Relaxed structures from a DFT study of anatase TiO2 with 2 Y for Ti and 1 O vacancy in 16 formula units; lowest arrangement found, stress-free

They can include metastable forms, forms that only their symmetry keeps from distorting, and reference structures, such as a clean host or a free molecule. Many lattices were held, and may come from another functional. Learned potentials proposed many of the starting structures, and made any amorphous part.

A crystal, started in the anatase structure (Ti14Y2O31), loosely relaxed in PBEsol with the lattice free:
{"group": "Pm", "cell": {"a": 7.552, "b": 7.604, "c": 10.044, "beta": 90.98}, "sites": [["O", "1a", 0.0416, 0, 0.8346], ["O", "1a", 0.2752, 0, 0.5287], ["O", "1a", 0.4492, 0, 0.8297], ["O", "1a", 0.5014, 0, 0.2077], ["O", "1a", 0.7469, 0, 0.9753], ["O", "1a", 0.7637, 0, 0.5223], ["O", "1a", 0.9942, 0, 0.2102], ["O", "1b", 0.0076, 0.5, 0.2093], ["O", "1b", 0.2422, 0.5, 0.9697], ["O", "1b", 0.2643, 0.5, 0.5202], ["O", "1b", 0.4889, 0.5, 0.2094], ["O", "1b", 0.5251, 0.5, 0.8123], ["O", "1b", 0.7468, 0.5, 0.0137], ["O", "1b", 0.766, 0.5, 0.5278], ["O", "1b", 0.957, 0.5, 0.8156], ["O", "2c", 0.003, 0.2496, 0.4437], ["O", "2c", 0.0145, 0.244, 0.0501], ["O", "2c", 0.218, 0.2361, 0.6778], ["O", "2c", 0.2494, 0.2414, 0.2883], ["O", "2c", 0.4808, 0.2445, 0.0476], ["O", "2c", 0.5039, 0.2526, 0.4433], ["O", "2c", 0.7277, 0.2601, 0.6787], ["O", "2c", 0.749, 0.2536, 0.2846], ["Ti", "1a", 0.2456, 0, 0.7233], ["Ti", "1a", 0.5153, 0, 0.0191], ["Ti", "1a", 0.9809, 0, 0.0193], ["Ti", "1b", 0.0078, 0.5, 0.0107], ["Ti", "1b", 0.5157, 0.5, 0.0081], ["Ti", "1b", 0.7424, 0.5, 0.7245], ["Ti", "2c", 0.2535, 0.2534, 0.4862], ["Ti", "2c", 0.4948, 0.255, 0.2483], ["Ti", "2c", 0.7525, 0.2475, 0.4854], ["Ti", "2c", 0.9975, 0.2532, 0.2497], ["Y", "1a", 0.7488, 0, 0.7492], ["Y", "1b", 0.2405, 0.5, 0.7505]]}

A crystal, started in the anatase structure (31 O, 14 Ti and 2 Y atoms), relaxed in PBEsol with the lattice free:
47
Lattice="7.6024 -0.0017 0.0068 -0.0017 7.6166 0.0094 0.0084 0.0113 9.9118" pbc="T T T"
Y 0.003 0.021 0.084
O 3.803 1.845 0.238
O 3.799 5.664 0.264
O 7.601 2.206 0.914
O 0.001 5.34 0.886
O 3.808 3.906 1.863
O 3.814 7.423 1.88
Ti 3.805 5.655 2.444
O 0.003 7.596 2.369
Y 3.802 1.869 2.496
Ti 0.004 5.822 2.735
Ti 7.603 1.74 2.873
O 1.887 5.596 2.982
O 5.722 5.593 2.989
O 1.75 2.226 3.157
O 5.853 2.221 3.165
O 3.802 5.64 4.489
O 0.003 5.605 4.617
O 7.604 1.696 4.785
O 3.8 1.787 4.754
Ti 1.95 5.675 5.02
Ti 5.648 5.673 5.022
Ti 1.929 1.888 5.117
Ti 5.651 1.883 5.119
O 1.939 7.535 5.385
O 5.678 7.534 5.387
O 1.913 3.77 5.465
O 5.69 3.769 5.467
O 1.887 1.869 7.044
O 5.731 1.869 7.045
O 5.705 5.65 6.99
O 1.92 5.652 6.988
Ti 1.937 3.759 7.439
Ti 5.692 3.758 7.439
Ti 1.979 7.533 7.403
Ti 5.787 7.532 7.404
O 0.009 7.573 7.733
O 3.81 7.602 7.717
O 3.811 3.783 7.817
O 0.009 3.774 7.88
O 1.992 7.508 9.33
O 5.632 7.505 9.325
O 1.897 3.782 9.417
O 5.723 3.784 9.419
Ti 3.814 0.046 9.773
Ti 0.008 3.773 9.805
Ti 3.811 3.89 9.838

A crystal, started in the anatase structure (31 O, 14 Ti and 2 Y atoms), relaxed in r2SCAN+rVV10 with the lattice free:
47
Lattice="7.6139 -0.0013 0.0074 -0.0013 7.6164 0.0164 0.0092 0.0204 9.915" pbc="T T T"
Y 0.004 0.02 0.086
O 3.809 1.844 0.233
O 3.805 5.664 0.254
O 7.613 2.213 0.92
O 0.002 5.34 0.892
O 3.814 3.91 1.865
O 3.82 7.416 1.891
O 0.004 7.595 2.387
Y 3.808 1.868 2.497
Ti 3.811 5.652 2.455
Ti 0.004 5.817 2.746
Ti 7.615 1.745 2.879
O 1.888 5.588 2.99
O 5.735 5.584 2.997
O 1.749 2.231 3.159
O 5.866 2.226 3.167
O 3.809 5.644 4.497
O 0.004 5.618 4.631
O 7.617 1.709 4.794
O 3.806 1.806 4.766
Ti 1.954 5.68 5.028
Ti 5.656 5.678 5.03
Ti 1.931 1.897 5.123
Ti 5.659 1.893 5.125
O 1.946 7.543 5.39
O 5.685 7.541 5.392
O 1.914 3.777 5.472
O 5.702 3.776 5.474
O 1.931 5.658 6.997
O 5.707 5.656 7
O 1.889 1.874 7.05
O 5.742 1.874 7.052
Ti 1.941 3.766 7.448
Ti 5.702 3.765 7.448
Ti 1.977 7.539 7.412
Ti 5.794 7.537 7.413
O 0.01 7.567 7.732
O 3.817 7.606 7.725
O 3.818 3.785 7.82
O 0.011 3.784 7.883
O 1.997 7.524 9.339
O 5.643 7.521 9.334
O 1.901 3.792 9.423
O 5.733 3.794 9.426
Ti 3.822 0.05 9.767
Ti 0.009 3.786 9.813
Ti 3.818 3.897 9.841

A crystal, started in the anatase structure (Ti14Y2O31), relaxed in LDA with the lattice free:
{"group": "Pm", "cell": {"a": 7.551, "b": 7.532, "c": 9.835, "beta": 90.12}, "sites": [["O", "1a", 0.2212, 0, 0.5179], ["O", "1a", 0.2899, 0, 0.9084], ["O", "1a", 0.4961, 0, 0.2059], ["O", "1a", 0.7031, 0, 0.9124], ["O", "1a", 0.7359, 0, 0.5348], ["O", "1a", 0.9961, 0, 0.2206], ["O", "1a", 0.9977, 0, 0.7612], ["O", "1b", 0.2332, 0.5, 0.5206], ["O", "1b", 0.2424, 0.5, 0.977], ["O", "1b", 0.4968, 0.5, 0.2121], ["O", "1b", 0.511, 0.5, 0.813], ["O", "1b", 0.7402, 0.5, 0.5482], ["O", "1b", 0.7428, 0.5, 0.9719], ["O", "1b", 0.9749, 0.5, 0.8115], ["O", "1b", 0.9985, 0.5, 0.2221], ["O", "2c", 0.245, 0.2473, 0.2894], ["O", "2c", 0.2947, 0.2302, 0.6813], ["O", "2c", 0.4946, 0.2484, 0.0503], ["O", "2c", 0.4948, 0.2513, 0.4495], ["O", "2c", 0.733, 0.248, 0.7005], ["O", "2c", 0.7416, 0.2509, 0.2959], ["O", "2c", 0.9799, 0.2606, 0.0599], ["O", "2c", 0.9891, 0.254, 0.4579], ["Ti", "1a", 0.2301, 0, 0.7117], ["Ti", "1a", 0.495, 0, 0.0115], ["Ti", "1a", 0.7638, 0, 0.7252], ["Ti", "1b", 0.0006, 0.5, 0.0143], ["Ti", "1b", 0.504, 0.5, 0.0082], ["Ti", "1b", 0.7415, 0.5, 0.7562], ["Ti", "2c", 0.2464, 0.2546, 0.4842], ["Ti", "2c", 0.4934, 0.2529, 0.2506], ["Ti", "2c", 0.7438, 0.2569, 0.4951], ["Ti", "2c", 0.9886, 0.2494, 0.2544], ["Y", "1a", 0.0037, 0, 0.9911], ["Y", "1b", 0.2445, 0.5, 0.7481]]}
